Relaxed structures: Pmn21 Cu2CdSiSe4(010) on R-3m CaUO4(01-12)

1 cell of Cu2CdSiSe4(010) on 2 of CaUO4(01-12), with [001] along [01-1-1]; the film is strained by −3.4% and −4.1% in the plane and +4.1% along its normal. The learned potential PET-MAD placed the film on the substrate, for up to three pairs of terminations. DFT then relaxed up to 6 Å on each side of the interface, with the rest of the substrate held and the rest of the film rigid, and the same atoms of each slab alone.

The interface (12 Ca, 8 Cd, 16 Cu, 48 O, 32 Se, 8 Si and 12 U atoms), relaxed in r2SCAN+rVV10:
136
Lattice="0 6.286 0 -7.7145 0 0 0 0 60.48" pbc="T T F"
O -5.778 2.618 7.43
O -1.92 2.618 7.43
O -3.861 5.2 7.539
O -0.004 5.2 7.539
Ca -5.786 0.322 8.308
Ca -1.929 0.322 8.308
U -3.864 3.437 8.319
U -0.007 3.437 8.319
O -7.712 1.591 9.005
O -3.854 1.591 9.005
O -5.791 4.394 9.18
O -1.933 4.394 9.18
O -3.86 3.753 10.6
O -0.002 3.753 10.6
O -5.787 0.228 10.72
O -1.93 0.228 10.72
Ca -3.859 1.531 11.441
Ca -0.002 1.531 11.441
U -5.789 4.672 11.425
U -1.932 4.672 11.425
O -5.788 2.833 12.141
O -1.93 2.833 12.141
O -3.857 5.576 12.281
O 0 5.576 12.281
O -5.786 4.998 13.69
O -1.929 4.998 13.69
O -3.857 1.436 13.849
O 0 1.436 13.849
Ca -5.786 2.736 14.547
Ca -1.929 2.736 14.547
U -3.857 5.879 14.547
U 0 5.879 14.547
O -3.857 4.035 15.246
O 0 4.035 15.246
O -5.786 0.473 15.405
O -1.929 0.473 15.405
O -3.857 6.182 16.814
O 0 6.182 16.814
O -5.786 2.619 16.973
O -1.929 2.619 16.973
U -5.786 0.776 17.671
U -1.929 0.776 17.671
Ca -3.857 3.919 17.671
Ca 0 3.919 17.671
O -5.786 5.219 18.369
O -1.929 5.219 18.369
O -3.857 1.657 18.528
O 0 1.657 18.528
O -1.928 1.069 19.947
O -5.786 1.079 19.95
O -7.713 3.811 20.087
O -3.858 3.811 20.087
U -3.855 1.97 20.792
U -0.002 1.97 20.792
Ca -5.786 5.12 20.791
Ca -1.928 5.115 20.795
O -7.709 0.131 21.529
O -3.863 0.131 21.529
O -5.785 2.882 21.643
O -1.928 2.867 21.629
O -3.854 2.314 23.033
O -0.003 2.314 23.034
O -1.929 5.003 23.247
O -5.786 4.982 23.295
U -5.786 3.135 23.892
U -1.929 3.149 23.903
Ca -3.837 6.284 23.964
Ca -0.021 6.285 23.965
O -5.786 1.336 24.47
O -1.928 1.343 24.569
O -3.801 3.926 24.937
O -0.057 3.926 24.937
Cu -3.815 3.312 26.787
Cu -0.046 3.316 26.788
Se -7.61 0.881 26.921
Se -3.958 0.878 26.919
Se -5.787 4.133 27.857
Si -5.784 0.128 28.019
Se -1.93 3.787 28.287
Cd -1.927 0.113 28.359
Se -5.776 0.677 30.243
Cd -5.787 3.281 30.317
Si -1.927 3.222 30.53
Se -1.926 0.97 30.795
Cu -7.622 0.038 31.565
Cu -3.936 0.03 31.58
Se -3.704 3.985 31.749
Se -0.152 3.996 31.745
Se -7.566 0.837 33.83
Se -4.014 0.852 33.834
Cu -3.77 3.198 34.031
Cu -0.053 3.172 34.014
Se -5.777 4.107 34.886
Si -5.789 0.082 35.037
Cd -1.93 0.144 35.273
Se -1.907 3.818 35.38
Se -5.77 0.678 37.252
Cd -5.781 3.291 37.364
Si -1.927 3.23 37.596
Se -1.922 0.969 37.747
Cu -3.917 0.035 38.617
Cu -7.633 0.057 38.605
Se -3.704 3.985 38.804
Se -0.152 3.996 38.801
Se -7.566 0.837 40.886
Se -4.014 0.852 40.889
Cu -3.77 3.198 41.086
Cu -0.053 3.172 41.069
Se -5.777 4.107 41.941
Si -5.789 0.082 42.093
Cd -1.93 0.144 42.329
Se -1.907 3.818 42.435
Se -5.77 0.678 44.307
Cd -5.781 3.291 44.419
Si -1.927 3.23 44.651
Se -1.922 0.969 44.802
Cu -3.917 0.035 45.672
Cu -7.633 0.057 45.66
Se -3.704 3.985 45.86
Se -0.152 3.996 45.856
Se -7.566 0.837 47.941
Se -4.014 0.852 47.944
Cu -3.77 3.198 48.141
Cu -0.053 3.172 48.125
Se -5.779 4.1 48.97
Si -5.788 0.072 49.087
Cd -1.936 0.13 49.456
Se -1.911 3.776 49.541
Se -5.792 0.802 51.237
Cd -5.785 3.516 51.507
Si -1.929 3.176 51.782
Se -1.932 0.895 52.006
Cu -7.639 5.943 52.025
Cu -3.943 5.946 52.033
Se -3.69 3.879 53.037
Se -0.169 3.881 53.037

The strained slab of Pmn21 Cu2CdSiSe4(010) alone (8 Cd, 16 Cu, 32 Se and 8 Si atoms), relaxed in r2SCAN+rVV10:
64
Lattice="0 6.286 0 -7.7145 0 0 0 0 40.32" pbc="T T F"
Se -7.562 0.717 6.969
Se -3.998 0.715 6.968
Cu -3.811 2.801 7.945
Cu -0.046 2.802 7.945
Se -5.785 4.036 8.017
Si -5.78 0.038 8.211
Cd -1.923 0.289 8.503
Se -1.929 3.885 8.751
Se -5.772 0.632 10.449
Cd -5.783 3.272 10.565
Si -1.924 3.175 10.917
Se -1.922 0.912 11.034
Cu -7.601 0.022 11.857
Cu -3.949 0.014 11.873
Se -3.7 3.952 12.071
Se -0.149 3.962 12.067
Se -7.563 0.803 14.152
Se -4.011 0.818 14.155
Cu -0.05 3.138 14.335
Cu -3.767 3.165 14.352
Se -5.774 4.074 15.207
Si -5.785 0.048 15.359
Cd -1.927 0.111 15.595
Se -1.904 3.784 15.701
Se -5.767 0.644 17.574
Cd -5.778 3.258 17.685
Si -1.924 3.196 17.918
Se -1.919 0.935 18.069
Cu -7.629 0.023 18.926
Cu -3.914 0.002 18.939
Se -3.7 3.952 19.126
Se -0.149 3.962 19.122
Se -7.563 0.803 21.207
Se -4.011 0.818 21.211
Cu -0.05 3.138 21.391
Cu -3.767 3.165 21.407
Se -5.774 4.074 22.263
Si -5.785 0.048 22.414
Cd -1.927 0.111 22.65
Se -1.904 3.784 22.756
Se -5.767 0.644 24.629
Cd -5.778 3.258 24.74
Si -1.924 3.196 24.973
Se -1.919 0.935 25.124
Cu -7.629 0.023 25.981
Cu -3.914 0.002 25.994
Se -3.7 3.952 26.181
Se -0.149 3.962 26.178
Se -7.563 0.803 28.262
Se -4.011 0.818 28.266
Cu -0.05 3.138 28.446
Cu -3.767 3.165 28.463
Se -5.776 4.066 29.291
Si -5.785 0.038 29.408
Cd -1.932 0.096 29.778
Se -1.907 3.742 29.862
Se -5.788 0.768 31.558
Cd -5.782 3.482 31.828
Si -1.925 3.142 32.104
Se -1.929 0.861 32.327
Cu -7.636 5.909 32.347
Cu -3.939 5.912 32.355
Se -3.686 3.846 33.359
Se -0.166 3.847 33.358
